Relaxed surfaces of NC2H2 (Pnnm)

Miller indices refer to the conventional cell with roughly a = 5.7 Å, b = 3.6 Å, c = 9.2 Å. A slab's termination, or an adsorbate's site, needn't be the most stable one. Unless it was free, the lattice is the bulk crystal's, which may come from another functional.

A (110) slab (32 C, 32 H and 16 N atoms), relaxed in r2SCAN+rVV10:
80
Lattice="6.7346 0 0 0 9.2942 0 0 0 25.5291" pbc="T T F"
H 5.347 1.256 6.632
H 5.347 8.038 6.632
C 5.952 0.695 7.337
C 5.952 8.6 7.337
H 1.296 3.388 7.875
H 1.296 5.906 7.875
C 2.218 3.951 7.998
C 2.218 5.343 7.998
N 6.676 1.396 8.21
N 3.338 3.246 8.162
N 3.338 6.048 8.162
N 6.676 7.898 8.21
C 4.459 3.951 8.333
C 4.459 5.343 8.333
H 5.378 3.387 8.47
H 5.378 5.907 8.47
C 0.659 0.696 9.089
C 0.659 8.599 9.089
H 3.699 1.262 9.544
H 3.699 8.032 9.544
H 1.23 1.265 9.818
H 1.23 8.029 9.818
C 4.207 0.696 10.321
C 4.207 8.599 10.321
H 6.159 3.383 10.947
H 6.159 5.911 10.947
C 0.344 3.952 11.068
C 0.344 5.343 11.068
N 1.468 3.25 11.231
N 1.468 6.045 11.231
N 4.845 1.397 11.261
N 4.845 7.897 11.261
C 2.591 3.952 11.397
C 2.591 5.343 11.397
H 3.51 3.384 11.522
H 3.51 5.911 11.522
C 5.483 0.696 12.2
C 5.483 8.599 12.2
H 1.779 1.264 12.555
H 1.779 8.03 12.555
H 5.994 1.264 12.974
H 5.994 8.03 12.974
C 2.289 0.696 13.329
C 2.289 8.599 13.329
H 4.262 3.384 14.007
H 4.262 5.911 14.007
C 5.182 3.952 14.132
C 5.182 5.343 14.132
N 2.927 1.397 14.268
N 6.305 3.25 14.298
N 6.305 6.045 14.298
N 2.927 7.897 14.268
C 0.694 3.952 14.461
C 0.694 5.343 14.461
H 1.613 3.383 14.582
H 1.613 5.911 14.582
C 3.565 0.696 15.208
C 3.565 8.599 15.208
H 6.542 1.265 15.711
H 6.542 8.029 15.711
H 4.073 1.262 15.985
H 4.073 8.032 15.985
C 0.378 0.696 16.44
C 0.378 8.599 16.44
H 2.394 3.387 17.059
H 2.394 5.907 17.059
C 3.314 3.951 17.196
C 3.314 5.343 17.196
N 1.097 1.396 17.32
N 1.097 7.898 17.32
N 4.434 3.246 17.367
N 4.434 6.048 17.367
C 5.555 3.951 17.531
C 5.555 5.343 17.531
H 6.476 3.388 17.654
H 6.476 5.906 17.654
C 1.82 0.695 18.192
C 1.82 8.6 18.192
H 2.426 1.256 18.897
H 2.426 8.038 18.897

A (011) slab (32 C, 32 H and 16 N atoms), relaxed in r2SCAN+rVV10:
80
Lattice="5.7067 0 0 0 9.9585 0 0 0 25.4988" pbc="T T F"
H 3.905 0.047 6.458
H 4.655 5.026 6.458
C 4.722 0.523 6.993
C 3.838 5.503 6.993
H 3.759 2.46 7.164
H 4.801 7.439 7.164
N 2.768 4.753 7.257
N 0.085 9.733 7.257
C 4.636 1.856 7.384
C 3.924 6.835 7.384
C 1.074 0.374 7.923
C 1.779 5.353 7.923
N 5.627 2.454 8.05
N 2.933 7.433 8.05
H 0.907 4.745 8.151
H 1.946 9.724 8.151
C 0.993 1.706 8.317
C 1.86 6.685 8.317
H 1.798 2.18 8.873
H 1.055 7.16 8.873
H 4.67 3.898 9.823
H 3.89 8.877 9.823
C 3.858 4.353 10.385
C 4.702 9.332 10.385
H 3.76 1.314 10.618
N 2.786 3.593 10.62
H 4.8 6.294 10.618
N 0.067 8.572 10.62
C 4.632 0.695 10.818
C 3.928 5.674 10.818
C 1.786 4.166 11.292
C 1.068 9.145 11.292
N 5.633 1.267 11.49
H 0.914 3.546 11.491
N 2.927 6.247 11.49
H 1.94 8.526 11.491
C 0.998 0.507 11.726
C 1.856 5.487 11.726
H 1.811 0.963 12.286
H 1.043 5.942 12.286
H 4.664 2.732 13.213
H 3.896 7.711 13.213
C 3.851 3.188 13.773
C 4.709 8.167 13.773
H 3.767 0.149 14.008
N 2.779 2.428 14.008
H 4.793 5.128 14.008
N 0.074 7.407 14.008
C 3.921 4.508 14.207
C 4.639 9.488 14.207
C 1.779 3 14.681
C 1.075 7.98 14.681
N 5.64 0.102 14.879
H 0.907 2.381 14.881
N 2.92 5.081 14.879
H 1.946 7.36 14.881
C 1.849 4.321 15.114
C 1.005 9.3 15.114
H 1.037 4.777 15.676
H 1.816 9.756 15.676
H 4.652 1.515 16.626
H 3.908 6.494 16.626
C 3.846 1.989 17.182
C 4.714 6.968 17.182
H 4.8 3.93 17.348
H 3.76 8.909 17.348
N 2.774 1.241 17.449
N 0.08 6.221 17.449
C 3.927 3.321 17.576
C 4.633 8.301 17.576
C 1.783 1.839 18.115
C 1.071 6.818 18.115
N 2.938 3.921 18.241
N 5.622 8.9 18.241
H 0.905 1.235 18.335
H 1.948 6.214 18.335
C 1.868 3.172 18.506
C 0.985 8.151 18.506
H 1.052 3.648 19.041
H 1.802 8.627 19.041

A (101) slab (32 C, 32 H and 16 N atoms), relaxed in r2SCAN+rVV10:
80
Lattice="3.5761 0 0 0 10.9064 0 0 0 32.1474" pbc="T T F"
H 2.812 0.04 6.49
H 2.553 5.493 6.49
C 3.178 0.029 7.512
C 2.186 5.482 7.512
H 2.557 3.372 7.838
H 2.807 8.825 7.838
N 0.042 1.184 8.011
N 1.746 6.637 8.011
C 2.191 4.307 8.255
C 3.174 9.76 8.255
C 0.478 1.153 9.272
C 1.31 6.607 9.272
N 1.754 4.28 9.516
N 0.034 9.733 9.516
H 0.848 2.089 9.686
H 0.94 7.542 9.686
C 1.315 5.434 10.021
C 0.473 10.887 10.021
H 0.948 5.411 11.045
H 0.84 10.865 11.045
H 2.754 3.099 11.374
H 2.61 8.552 11.374
C 3.134 3.053 12.392
C 2.23 8.506 12.392
H 2.738 0.943 12.694
H 2.626 6.396 12.694
N 0.017 4.192 12.914
N 1.771 9.646 12.914
C 3.125 1.867 13.118
C 2.239 7.32 13.118
C 0.467 4.135 14.169
C 1.321 9.588 14.169
N 3.576 1.809 14.373
N 1.788 7.263 14.373
H 0.853 5.059 14.594
H 0.935 10.512 14.594
C 0.459 2.948 14.896
C 1.329 8.402 14.896
H 0.839 2.902 15.914
H 0.949 8.355 15.914
H 2.627 0.603 16.233
H 2.738 6.056 16.233
C 2.247 0.556 17.252
C 3.117 6.01 17.252
H 2.723 3.899 17.553
H 2.641 9.352 17.553
N 1.788 1.695 17.774
N 0 7.148 17.774
C 3.109 4.823 17.978
C 2.255 10.276 17.978
C 1.337 1.638 19.029
C 0.451 7.091 19.029
N 3.559 4.766 19.233
N 1.805 10.219 19.233
H 0.95 2.562 19.453
H 0.838 8.015 19.453
C 1.346 0.452 19.756
C 0.442 5.905 19.756
H 0.966 0.406 20.774
H 0.822 5.859 20.774
H 2.628 3.547 21.103
H 2.736 9 21.103
C 2.261 3.524 22.126
C 3.103 8.977 22.126
H 2.636 1.416 22.461
H 2.728 6.869 22.461
N 1.822 4.678 22.632
N 3.542 10.131 22.632
C 2.266 2.351 22.875
C 3.098 7.805 22.875
C 1.386 4.651 23.893
C 0.403 10.105 23.893
N 1.83 2.321 24.137
N 3.534 7.774 24.137
H 0.769 0.133 24.31
H 1.019 5.586 24.31
C 1.39 3.476 24.635
C 0.398 8.929 24.635
H 1.024 3.465 25.657
H 0.765 8.918 25.657

A (010) slab (24 C, 24 H and 12 N atoms), relaxed in r2SCAN+rVV10:
60
Lattice="5.7067 0 0 0 9.2942 0 0 0 23.6299" pbc="T T F"
H 3.852 1.255 6.498
H 3.852 8.039 6.498
C 4.697 0.695 6.889
C 4.697 8.599 6.889
N 0.016 1.399 7.367
N 0.016 7.895 7.367
C 1.041 0.696 7.852
C 1.041 8.599 7.852
H 4.729 3.386 8.201
H 4.729 5.908 8.201
H 1.873 1.264 8.261
H 1.873 8.031 8.261
C 3.885 3.952 8.588
C 3.885 5.343 8.588
N 2.85 3.25 9.056
N 2.85 6.044 9.056
C 1.814 3.952 9.521
C 1.814 5.343 9.521
H 0.973 3.385 9.913
H 0.973 5.91 9.913
H 3.814 1.264 10.119
H 3.814 8.03 10.119
C 4.657 0.696 10.505
C 4.657 8.599 10.505
N 5.697 1.397 10.961
N 5.697 7.897 10.961
C 1.029 0.696 11.42
C 1.029 8.599 11.42
H 1.873 1.264 11.805
H 4.726 3.383 11.825
H 4.726 5.911 11.825
H 1.873 8.03 11.805
C 3.882 3.952 12.209
C 3.882 5.343 12.209
N 2.844 3.25 12.669
N 2.844 6.044 12.669
C 1.804 3.951 13.125
C 1.804 5.343 13.125
H 0.96 3.383 13.511
H 0.96 5.911 13.511
H 3.827 1.262 13.717
H 3.827 8.032 13.717
C 4.668 0.695 14.109
C 4.668 8.599 14.109
N 5.704 1.397 14.574
N 5.704 7.897 14.574
C 1.032 0.696 15.042
C 1.032 8.599 15.042
H 1.876 1.261 15.429
H 4.726 3.383 15.369
H 4.726 5.911 15.369
H 1.876 8.033 15.429
C 3.894 3.951 15.778
C 3.894 5.343 15.778
N 2.869 3.248 16.263
N 2.869 6.046 16.263
C 1.844 3.952 16.741
C 1.844 5.342 16.741
H 0.999 3.392 17.132
H 0.999 5.902 17.132

A (100) slab (24 C, 24 H and 12 N atoms), relaxed in r2SCAN+rVV10:
60
Lattice="3.5761 0 0 0 9.2942 0 0 0 31.0597" pbc="T T F"
H 2.804 1.254 6.483
H 2.804 8.04 6.483
C 3.18 0.695 7.335
C 3.18 8.6 7.335
N 0.052 1.4 8.372
N 0.052 7.894 8.372
H 2.543 3.387 9.343
H 2.543 5.907 9.343
C 0.496 0.697 9.416
C 0.496 8.598 9.416
C 2.179 3.951 10.198
C 2.179 5.343 10.198
H 0.87 1.265 10.265
H 0.87 8.029 10.265
N 1.746 3.25 11.247
N 1.746 6.044 11.247
H 2.736 1.265 12.217
H 2.736 8.029 12.217
C 1.312 3.952 12.297
C 1.312 5.342 12.297
C 3.117 0.696 13.062
H 0.945 3.384 13.149
H 0.945 5.91 13.149
C 3.117 8.599 13.062
N 3.569 1.397 14.104
N 3.569 7.897 14.104
C 0.445 0.696 15.145
H 2.614 3.384 15.069
H 2.614 5.911 15.069
C 0.445 8.599 15.145
C 2.233 3.952 15.914
C 2.233 5.343 15.914
H 0.826 1.264 15.991
H 0.826 8.031 15.991
N 1.781 3.25 16.956
N 1.781 6.044 16.956
H 2.733 1.263 17.911
H 2.733 8.031 17.911
C 1.329 3.952 17.998
C 1.329 5.343 17.998
C 3.1 0.695 18.763
H 0.948 3.382 18.843
H 0.948 5.912 18.843
C 3.1 8.599 18.763
N 3.534 1.397 19.812
N 3.534 7.897 19.812
H 2.658 3.382 20.795
H 2.658 5.912 20.795
C 0.391 0.696 20.862
C 0.391 8.598 20.862
C 2.284 3.951 21.644
C 2.284 5.344 21.644
H 0.755 1.26 21.716
H 0.755 8.034 21.716
N 1.84 3.247 22.687
N 1.84 6.047 22.687
C 1.392 3.953 23.725
C 1.392 5.342 23.725
H 1.016 3.393 24.577
H 1.016 5.901 24.577

A (201) slab (48 C, 48 H and 24 N atoms), relaxed in r2SCAN+rVV10:
120
Lattice="3.5761 0 0 0 19.4447 0 0 0 32.371" pbc="T T F"
H 2.799 0.624 6.466
H 2.81 17.671 7.198
C 3.174 0.34 7.445
H 2.552 5.879 7.842
C 3.18 18.457 7.851
N 0.04 1.32 8.232
H 2.537 3.483 8.6
C 2.18 5.608 8.826
N 0.052 18.087 9.049
C 2.173 4.281 9.241
H 2.807 11.15 9.21
C 0.483 0.954 9.437
N 1.745 6.598 9.603
C 0.49 19.066 9.843
H 2.82 8.76 9.985
H 0.851 1.747 10.084
C 3.18 10.886 10.195
N 1.73 3.933 10.451
C 3.185 9.563 10.621
H 2.555 16.463 10.564
C 1.304 6.248 10.813
H 0.864 18.771 10.821
N 0.042 11.883 10.964
C 1.297 4.922 11.235
H 2.558 14.061 11.329
H 0.939 7.049 11.453
C 2.192 16.184 11.549
N 0.053 9.224 11.833
H 2.733 2.311 11.955
C 2.194 14.858 11.971
H 0.925 4.64 12.218
C 0.484 11.542 12.176
N 1.757 17.171 12.335
C 0.489 10.219 12.609
H 2.74 19.344 12.713
H 0.853 12.346 12.808
C 3.115 2.023 12.931
N 1.76 14.509 13.184
C 3.118 0.697 13.35
H 2.613 7.628 13.331
C 1.321 16.82 13.548
H 0.861 9.944 13.593
N 3.564 3.007 13.714
C 1.323 15.496 13.97
H 2.625 5.207 14.056
H 0.953 17.619 14.188
C 2.235 7.325 14.304
N 3.569 0.343 14.555
C 2.243 5.992 14.704
H 2.753 12.908 14.695
C 0.44 2.653 14.918
H 0.955 15.212 14.953
N 1.778 8.293 15.101
C 0.442 1.326 15.337
H 2.735 10.487 15.423
H 0.82 3.45 15.554
C 3.129 12.605 15.669
N 1.797 5.616 15.904
C 3.12 11.272 16.07
H 2.611 18.15 16.056
H 0.823 1.039 16.315
C 1.332 7.917 16.301
N 0.009 13.573 16.467
C 1.341 6.585 16.702
H 2.608 15.74 16.817
H 0.947 8.703 16.948
C 2.23 17.863 17.034
N 3.566 10.897 17.27
H 2.743 3.977 17.418
C 2.228 16.537 17.453
H 0.965 6.281 17.676
C 0.455 13.197 17.667
N 1.781 18.847 17.816
C 0.447 11.865 18.067
H 2.741 1.57 18.184
H 0.837 13.983 18.316
C 3.111 3.694 18.401
N 1.776 16.183 18.657
C 3.109 2.369 18.823
H 2.649 9.245 18.778
H 0.825 11.561 19.04
C 1.33 18.493 19.021
N 3.549 4.68 19.187
C 1.327 17.166 19.44
H 2.641 6.843 19.563
H 0.952 19.29 19.658
C 2.277 8.97 19.762
N 3.545 2.019 20.036
C 2.272 7.648 20.195
H 2.713 14.55 20.153
C 0.406 4.331 20.4
H 0.945 16.879 20.416
N 1.841 9.965 20.538
C 0.404 3.005 20.822
H 2.727 12.141 20.918
H 0.77 5.128 21.042
C 3.085 14.267 21.136
N 1.83 7.307 21.407
H 2.652 0.418 21.55
C 3.092 12.941 21.558
H 0.767 2.726 21.807
C 1.397 9.627 21.75
N 3.518 15.256 21.92
C 1.392 8.303 22.176
H 2.639 17.442 22.287
H 1.032 10.43 22.386
C 2.278 0.123 22.528
N 3.533 12.591 22.768
C 2.271 18.235 22.934
C 0.385 14.908 23.13
H 1.019 8.039 23.161
N 1.84 1.102 23.322
C 0.392 13.582 23.545
H 0.749 15.707 23.771
N 1.828 17.869 24.139
C 1.392 0.733 24.52
H 0.763 13.311 24.529
C 1.386 18.849 24.926
H 1.022 1.518 25.173
H 1.011 18.565 25.905

A (111) slab (40 C, 40 H and 20 N atoms), relaxed in r2SCAN+rVV10 with the first 40 atoms held:
100
Lattice="6.7346 0 0 1.8989 9.7758 0 0 0 28.6729" pbc="T T F"
N 4.836 0.389 11.841
C 7.376 7.885 12.083
H 6.161 2.368 12.177
H 3.68 7.225 12.272
N 1.468 2.151 12.415
C 7.08 2.87 12.472
C 7.376 9.207 12.514
H 7.89 7.105 12.641
H 3.51 2.186 12.736
C 2.591 2.765 12.793
C 7.08 4.193 12.903
H 6.161 4.772 12.96
H 3.68 9.629 13.056
C 2.591 4.088 13.225
C 4.194 7.526 13.183
N 1.468 4.807 13.281
H 7.89 9.508 13.425
H 3.51 4.589 13.52
C 4.194 8.849 13.614
N 4.836 6.569 13.856
N 4.836 9.225 14.722
C 5.477 6.945 14.964
H 4.262 1.429 15.058
H 1.781 6.286 15.153
N 6.304 1.211 15.296
C 5.181 1.931 15.353
C 5.477 8.268 15.395
H 5.991 6.166 15.522
H 1.611 1.247 15.617
C 0.692 1.826 15.674
C 5.181 3.253 15.784
H 4.262 3.833 15.841
H 1.781 8.689 15.937
C 0.692 3.149 16.106
C 2.295 6.587 16.064
N 6.304 3.868 16.162
H 5.991 8.569 16.306
H 1.611 3.65 16.401
C 2.295 7.91 16.495
N 2.937 5.63 16.737
H 7.399 9.148 6.533
H 5.51 1.743 7.351
C 7.945 9.426 7.429
C 6.058 0.967 7.876
N 1.855 8.454 8.073
N 6.729 1.33 8.969
C 2.517 8.817 9.173
H 1.323 3.365 9.261
H 5.553 8.166 9.413
N 3.356 3.092 9.508
C 2.255 3.844 9.548
C 0.644 0.361 9.616
H 3.027 8.028 9.721
H 5.396 3.083 9.847
C 4.492 3.686 9.881
C 2.289 5.176 9.951
H 1.386 5.781 9.981
H 3.678 0.792 10.174
C 4.527 5.014 10.29
N 3.425 5.767 10.326
C 6.083 8.464 10.313
H 1.18 0.65 10.517
H 5.456 5.493 10.59
C 4.189 0.013 10.735
N 6.725 7.506 10.982
N 2.936 8.286 17.603
C 3.574 6.005 17.848
H 2.342 0.542 18.008
N 4.379 0.264 18.209
H 6.561 5.257 18.167
C 3.281 1.019 18.28
C 3.574 7.328 18.279
H 4.085 5.226 18.41
H 6.43 0.247 18.478
C 5.529 0.852 18.549
C 3.332 2.347 18.693
H 2.43 2.952 18.764
H 6.569 7.692 18.84
C 5.578 2.181 18.958
N 4.48 2.935 19.036
C 7.111 5.602 19.039
H 6.519 2.659 19.218
H 4.079 7.626 19.194
C 7.117 6.944 19.407
N 1.058 4.683 19.727
N 7.81 7.379 20.462
C 1.756 5.118 20.778
H 2.313 9.448 20.865
C 1.764 6.46 21.139
N 4.337 9.127 21.124
C 1.355 0.128 21.167
H 2.317 4.374 21.337
H 6.381 9.075 21.439
C 5.488 9.692 21.494
C 1.425 1.456 21.578
H 0.538 2.084 21.594
C 3.649 1.241 21.913
N 2.57 2.02 21.961
H 2.346 6.806 21.988
H 4.592 1.687 22.215

A (112) slab (40 C, 40 H and 20 N atoms), relaxed in r2SCAN+rVV10:
100
Lattice="6.7346 0 0 -2.9367 11.0956 0 0 0 27.4173" pbc="T T F"
H 2.715 10.807 6.513
C 3.243 10.922 7.454
H 5.638 1.907 7.74
H 3.291 4.836 7.662
N 5.291 4.352 7.842
N 3.884 9.852 7.924
C 6.173 1.044 8.127
C 4.251 5.154 8.059
H 0.58 4.108 8.18
C -0.275 4.759 8.339
C 4.37 6.35 8.76
H 3.51 6.989 8.937
C -0.146 5.954 9.038
H 0.825 9.166 9.042
C -2.21 10.015 9.084
N 0.085 1.204 9.284
N -1.193 6.755 9.252
H 0.81 6.285 9.438
H -1.693 9.146 9.482
C 0.73 0.136 9.758
C 1.333 9.274 9.995
H 3.742 0.263 10.287
N 3.327 2.678 10.422
H 1.293 3.032 10.357
N 1.969 8.201 10.467
H 5.381 2.559 10.631
H 1.243 0.254 10.709
C 2.25 3.416 10.702
C 1.315 10.483 10.683
C 4.496 3.146 10.864
C 2.341 4.61 11.41
C 4.588 4.338 11.576
H 1.457 5.197 11.644
H -1.09 7.584 11.56
C 2.588 8.347 11.64
H -1.191 4.716 11.934
N 3.511 5.077 11.851
N 1.931 10.625 11.859
H 3.105 7.472 12.03
C 2.566 9.552 12.335
C -0.608 7.671 12.53
H 6.118 1.381 12.829
H -1.139 9.747 12.867
N 1.416 1.044 12.984
N 0.023 6.588 12.988
C 0.321 1.769 13.221
C -0.631 8.863 13.247
H 3.462 0.939 13.27
H 3.052 9.658 13.301
C 2.564 1.518 13.475
C 0.373 2.957 13.943
H -0.525 3.536 14.147
H 3.682 5.913 14.116
C 2.616 2.706 14.196
C 0.631 6.708 14.171
N 1.52 3.431 14.433
N -0.023 8.983 14.429
H 3.553 3.094 14.589
H 1.139 5.824 14.551
C 0.608 7.9 14.887
C 4.169 6.019 15.082
H 3.63 8.099 15.387
H 1.191 10.854 15.484
N 4.804 4.946 15.558
N 3.223 10.494 15.566
C 5.083 0.137 15.841
C 4.146 7.224 15.777
H -1.457 10.373 15.773
H 1.09 7.987 15.858
C -2.341 10.961 16.008
C 5.175 1.329 16.553
C 0.686 1.059 16.716
H 1.693 4.221 16.708
C -1.315 5.088 16.734
H 4.29 1.916 16.786
N -0.39 1.797 16.995
N 4.765 7.369 16.95
H 1.644 1.443 17.06
H -0.806 4.212 17.13
C -1.333 6.297 17.422
C 2.207 4.339 17.659
H 1.693 6.425 17.935
H -0.81 9.285 17.98
N 2.852 3.271 18.134
N 1.193 8.816 18.165
C 2.21 5.555 18.334
H -0.825 6.404 18.376
C 0.146 9.616 18.379
H 3.224 8.582 18.48
C 2.364 9.221 18.657
C 0.275 10.811 19.079
H 2.357 0.367 19.237
C 3.499 3.431 19.29
C 2.484 10.416 19.359
N 2.851 5.718 19.493
N 4.38 0.123 19.575
H 4.034 2.568 19.678
H 3.443 10.735 19.755
C 3.491 4.649 19.963
H 4.019 4.764 20.905

A (012) slab (40 C, 40 H and 20 N atoms), relaxed in r2SCAN+rVV10:
100
Lattice="5.7067 0 0 0 11.7276 0 0 0 28.6383" pbc="T T F"
H 3.914 11.281 6.324
N 0.061 10.674 7.008
C 4.728 11.508 7.007
C 4.671 0.898 7.834
H 3.811 1.564 7.834
H 4.664 4.13 7.832
C 1.052 10.981 7.844
H 1.903 10.307 7.866
N 2.784 3.627 8.529
C 3.847 4.429 8.482
C 1.012 0.377 8.663
N 5.67 1.202 8.665
C 3.926 5.599 9.232
H 4.798 6.246 9.189
H 1.828 0.614 9.342
C 1.792 4.008 9.336
H 3.9 8.86 9.268
H 0.926 3.352 9.386
N 0.08 8.364 9.949
C 4.716 9.158 9.921
N 2.932 5.977 10.039
C 1.865 5.177 10.086
H 4.702 2.017 10.729
C 4.633 10.314 10.691
H 3.76 10.962 10.662
H 1.056 5.47 10.752
H 1.945 8.09 10.79
C 1.072 8.739 10.758
N 2.819 1.447 11.365
C 3.871 2.268 11.383
C 0.994 9.894 11.529
N 5.627 10.687 11.5
H 0.935 1.106 12.143
H 3.859 6.789 12.148
C 1.793 1.774 12.153
C 3.897 3.406 12.184
H 4.753 4.078 12.191
H 1.802 10.182 12.198
N 0.031 6.226 12.804
C 4.682 7.042 12.813
C 1.819 2.911 12.955
N 2.872 3.731 12.975
H 0.987 3.163 13.608
H 1.905 5.886 13.604
C 1.047 6.555 13.604
C 4.642 8.178 13.616
H 3.784 8.846 13.616
H 4.684 11.561 13.567
C 3.861 0.087 14.231
N 2.805 10.998 14.222
C 1.008 7.69 14.407
N 5.659 8.507 14.416
C 3.901 1.223 15.034
H 4.759 1.891 15.034
H 3.84 4.614 15.03
H 0.93 10.659 15.023
C 1.789 11.327 15.023
H 1.831 7.944 15.071
N 0.019 4.046 15.663
C 4.673 4.867 15.683
C 1.829 0.735 15.825
N 2.885 1.551 15.835
H 1.899 3.7 16.448
H 4.656 9.323 16.441
H 1.006 0.988 16.49
C 1.044 4.372 16.454
C 4.646 6.003 16.485
H 3.788 6.672 16.496
N 2.774 8.818 17.138
C 3.848 9.611 17.109
C 1.017 5.509 17.255
N 5.672 6.331 17.274
H 4.798 11.415 17.848
H 3.909 2.308 17.887
H 1.849 5.76 17.909
C 1.78 9.191 17.947
C 3.926 10.766 17.881
H 0.906 8.543 17.976
N 0.079 1.8 18.599
C 4.718 2.6 18.552
C 1.863 10.347 18.717
N 2.933 11.141 18.689
C 4.646 3.769 19.302
H 3.779 4.425 19.252
H 4.681 7.163 19.297
H 1.945 1.531 19.449
C 1.072 2.178 19.407
H 1.047 10.645 19.37
N 2.817 6.575 19.973
C 3.865 7.4 19.975
N 5.637 4.15 20.109
C 0.994 3.348 20.156
H 1.811 3.647 20.807
H 0.957 6.214 20.805
C 1.817 6.88 20.804
C 3.905 8.524 20.794
H 4.757 9.198 20.772
C 1.874 7.997 21.632
N 2.914 8.83 21.63
H 1.061 8.224 22.314

A (102) slab (32 C, 32 H and 16 N atoms), relaxed in r2SCAN+rVV10:
80
Lattice="3.5761 0 0 0 14.7189 0 0 0 29.9747" pbc="T T F"
H 2.945 13.95 6.531
N 0.186 0.832 7.547
C 3.299 14.304 7.494
H 2.521 8.903 8.306
H 2.879 12.461 8.555
C 3.26 13.478 8.613
C 0.607 1.247 8.74
H 0.998 2.26 8.798
C 2.152 9.212 9.279
N 1.725 10.469 9.395
N 0.102 13.903 9.807
C 0.563 0.435 9.868
H 2.73 3.699 10.129
H 2.494 7.301 10.243
C 2.138 8.323 10.348
C 1.282 10.833 10.6
H 0.924 11.855 10.703
H 0.915 0.779 10.837
C 3.109 4.026 11.093
N 3.555 5.279 11.174
N 1.696 8.691 11.553
C 1.269 9.949 11.674
H 2.576 13.391 11.919
H 2.737 2.147 12.111
C 3.114 3.164 12.184
C 0.432 5.667 12.368
H 0.807 6.685 12.443
H 0.898 10.248 12.652
C 2.189 13.665 12.898
N 1.731 0.192 13.036
N 3.567 3.555 13.377
C 0.438 4.809 13.464
H 2.692 8.216 13.687
H 2.576 11.754 13.848
C 2.191 12.765 13.96
C 1.277 0.531 14.244
H 0.893 1.542 14.356
H 0.82 5.125 14.432
C 3.071 8.495 14.668
N 3.527 9.742 14.807
N 1.739 13.106 15.168
C 1.283 14.352 15.307
H 2.608 3.004 15.542
H 2.681 6.586 15.619
C 3.065 7.597 15.73
C 0.403 10.082 16.015
H 0.788 11.093 16.126
H 0.904 14.631 16.287
C 2.226 3.319 16.51
N 1.779 4.574 16.597
N 3.519 7.936 16.938
C 0.401 9.182 17.077
H 2.686 12.599 17.323
H 2.595 1.443 17.531
C 2.22 2.461 17.606
C 1.326 4.964 17.79
H 0.949 5.982 17.864
H 0.788 9.457 18.056
C 3.057 12.898 18.301
N 3.484 14.156 18.422
N 1.767 2.849 18.8
C 1.321 4.102 18.882
H 2.703 7.349 19.137
H 2.712 10.992 19.271
C 3.07 12.014 19.375
C 0.35 14.525 19.626
H 0.706 0.827 19.732
H 0.942 4.43 19.846
C 2.351 7.693 20.107
N 1.89 8.944 20.167
N 3.513 12.378 20.58
C 0.364 13.635 20.696
H 2.786 5.868 21.177
C 2.395 6.881 21.234
C 1.472 9.369 21.361
H 1.091 10.386 21.42
H 0.733 13.944 21.669
N 1.974 7.296 22.428
C 1.511 8.543 22.481
H 1.157 8.897 23.444

A (103) slab (48 C, 48 H and 24 N atoms), relaxed in r2SCAN+rVV10:
120
Lattice="3.5761 0 0 0 19.4802 0 0 0 33.3781" pbc="T T F"
H 2.946 18.315 6.575
N 0.196 0.603 7.247
C 3.313 18.85 7.446
H 1.021 2.249 8.181
C 0.633 1.245 8.329
C 3.294 18.258 8.705
H 2.914 17.25 8.851
H 2.533 13.709 9.227
H 2.818 3.9 9.289
C 0.61 0.668 9.594
N 0.152 18.909 9.787
N 0.089 5.646 9.994
N 1.739 15.445 10.018
C 2.162 14.186 10.129
C 3.2 4.411 10.168
H 0.973 1.196 10.473
H 0.934 7.263 10.958
C 0.541 6.258 11.086
C 1.293 16.019 11.138
H 0.939 17.044 11.057
C 2.141 13.501 11.339
C 3.188 3.791 11.414
H 2.494 12.476 11.418
H 2.799 2.783 11.546
H 2.581 18.817 11.93
H 2.691 8.917 11.98
C 0.526 5.652 12.338
C 1.272 15.339 12.351
N 0.061 4.412 12.506
N 1.696 14.078 12.457
N 3.521 10.66 12.716
N 1.736 1.028 12.768
C 2.19 19.255 12.846
C 3.072 9.415 12.867
H 0.901 6.157 13.226
H 0.898 15.808 13.258
H 0.776 12.275 13.703
H 0.896 2.585 13.836
C 0.398 11.262 13.818
C 1.277 1.568 13.899
C 2.186 18.55 14.045
C 3.075 8.769 14.099
H 2.569 17.534 14.11
H 2.697 7.756 14.215
H 2.66 14.007 14.649
H 2.564 4.287 14.69
C 1.275 0.865 15.098
C 0.403 10.62 15.053
N 3.53 9.372 15.199
N 1.729 19.092 15.176
N 1.718 5.995 15.489
N 3.496 15.72 15.451
C 2.173 4.745 15.595
C 3.043 14.469 15.556
H 0.787 11.109 15.946
H 0.894 1.309 16.015
H 0.877 7.575 16.522
H 0.761 17.301 16.482
C 1.259 6.561 16.607
C 0.378 16.286 16.569
C 2.166 4.065 16.809
C 3.047 13.791 16.771
H 2.549 3.051 16.896
H 2.665 12.776 16.857
H 2.575 9.243 17.432
H 2.682 19.043 17.363
C 1.255 5.883 17.822
C 0.385 15.607 17.783
N 1.708 4.631 17.928
N 3.506 14.356 17.889
N 3.517 1.259 18.202
N 1.742 10.979 18.179
C 3.063 0.007 18.28
C 2.192 9.731 18.325
H 0.872 6.345 18.729
H 0.776 16.064 18.688
H 0.909 12.595 19.164
C 0.398 1.801 19.333
H 0.781 2.817 19.268
C 1.287 11.582 19.279
H 2.684 17.766 19.542
C 3.065 18.783 19.479
C 2.187 9.09 19.56
H 2.564 8.076 19.675
H 2.686 4.543 20.12
H 2.689 14.195 20.152
C 0.402 1.096 20.532
C 1.284 10.936 20.511
N 3.524 19.324 20.61
N 1.733 9.691 20.662
N 3.484 6.274 20.921
N 1.849 15.939 20.872
C 3.06 5.012 21.027
C 2.314 14.699 21.04
H 0.793 1.534 21.448
H 0.903 11.434 21.398
H 1.011 17.568 21.832
C 0.353 6.851 22.039
H 0.706 7.875 21.96
C 1.4 16.561 21.964
C 3.081 4.333 22.24
H 2.727 3.307 22.321
C 2.329 14.093 22.292
H 2.722 13.089 22.42
H 2.761 19.156 22.905
C 0.374 6.165 23.249
C 1.412 15.941 23.21
N 3.527 4.906 23.36
N 1.877 14.706 23.384
N 1.94 1.443 23.591
C 2.398 0.204 23.784
H 1.03 16.452 24.089
H 0.745 6.642 24.151
H 1.126 3.101 24.527
C 1.506 2.093 24.673
C 2.421 19.107 25.049
H 2.809 18.103 25.198
C 1.525 1.502 25.932
N 1.984 0.268 26.131
H 1.158 2.036 26.803
